Relaxed crystal structures

EuOs2B2 (Fddd), relaxed in r2SCAN:
{"group": "Fddd", "origin": 2, "cell": {"a": 6.593, "b": 9.105, "c": 9.987}, "sites": [["Eu", "8a", 0.125, 0.125, 0.125], ["Os", "16g", 0.125, 0.125, 0.4885], ["B", "16f", 0.125, 0.4405, 0.125]]}

CeOs2B2 (Fddd), no spin, relaxed in r2SCAN:
{"group": "Fddd", "origin": 2, "cell": {"a": 6.622, "b": 8.962, "c": 9.998}, "sites": [["Ce", "8a", 0.125, 0.125, 0.125], ["Os", "16g", 0.125, 0.125, 0.4869], ["B", "16f", 0.125, 0.4399, 0.125]]}

CaIr2B2 (Fddd), relaxed in r2SCAN:
{"group": "Fddd", "origin": 2, "cell": {"a": 5.949, "b": 9.243, "c": 10.654}, "sites": [["Ca", "8a", 0.125, 0.125, 0.125], ["Ir", "16g", 0.125, 0.125, 0.4947], ["B", "16f", 0.125, 0.4473, 0.125]]}

ScOs2B2 (Fddd), relaxed in r2SCAN:
{"group": "Fddd", "origin": 2, "cell": {"a": 6.898, "b": 8.532, "c": 9.33}, "sites": [["Sc", "8a", 0.125, 0.125, 0.125], ["Os", "16g", 0.125, 0.125, 0.4812], ["B", "16f", 0.125, 0.4263, 0.125]]}

HfOs2B2 (Fddd), no spin, relaxed in r2SCAN:
{"group": "Fddd", "origin": 2, "cell": {"a": 7.011, "b": 8.527, "c": 9.084}, "sites": [["Hf", "8a", 0.125, 0.125, 0.125], ["Os", "16g", 0.125, 0.125, 0.4778], ["B", "16f", 0.125, 0.4253, 0.125]]}

YRe2B2 (Fddd), no spin, relaxed in r2SCAN:
{"group": "Fddd", "origin": 2, "cell": {"a": 6.983, "b": 9.032, "c": 9.432}, "sites": [["Y", "8a", 0.125, 0.125, 0.125], ["Re", "16g", 0.125, 0.125, 0.491], ["B", "16f", 0.125, 0.4168, 0.125]]}

LuOs2B2 (Fddd), relaxed in r2SCAN:
{"group": "Fddd", "origin": 2, "cell": {"a": 6.803, "b": 8.758, "c": 9.533}, "sites": [["Lu", "8a", 0.125, 0.125, 0.125], ["Os", "16g", 0.125, 0.125, 0.4839], ["B", "16f", 0.125, 0.4302, 0.125]]}

HfIr2B2 (Fddd), relaxed in r2SCAN:
{"group": "Fddd", "origin": 2, "cell": {"a": 5.147, "b": 9.142, "c": 11.555}, "sites": [["Hf", "8a", 0.125, 0.125, 0.125], ["Ir", "16g", 0.125, 0.125, 0.5053], ["B", "16f", 0.125, 0.4418, 0.125]]}

HfCo2B2 (Fddd), relaxed in r2SCAN:
{"group": "Fddd", "origin": 2, "cell": {"a": 4.879, "b": 8.32, "c": 10.626}, "sites": [["Hf", "8a", 0.125, 0.125, 0.125], ["Co", "16g", 0.125, 0.125, 0.5084], ["B", "16f", 0.125, 0.4378, 0.125]]}
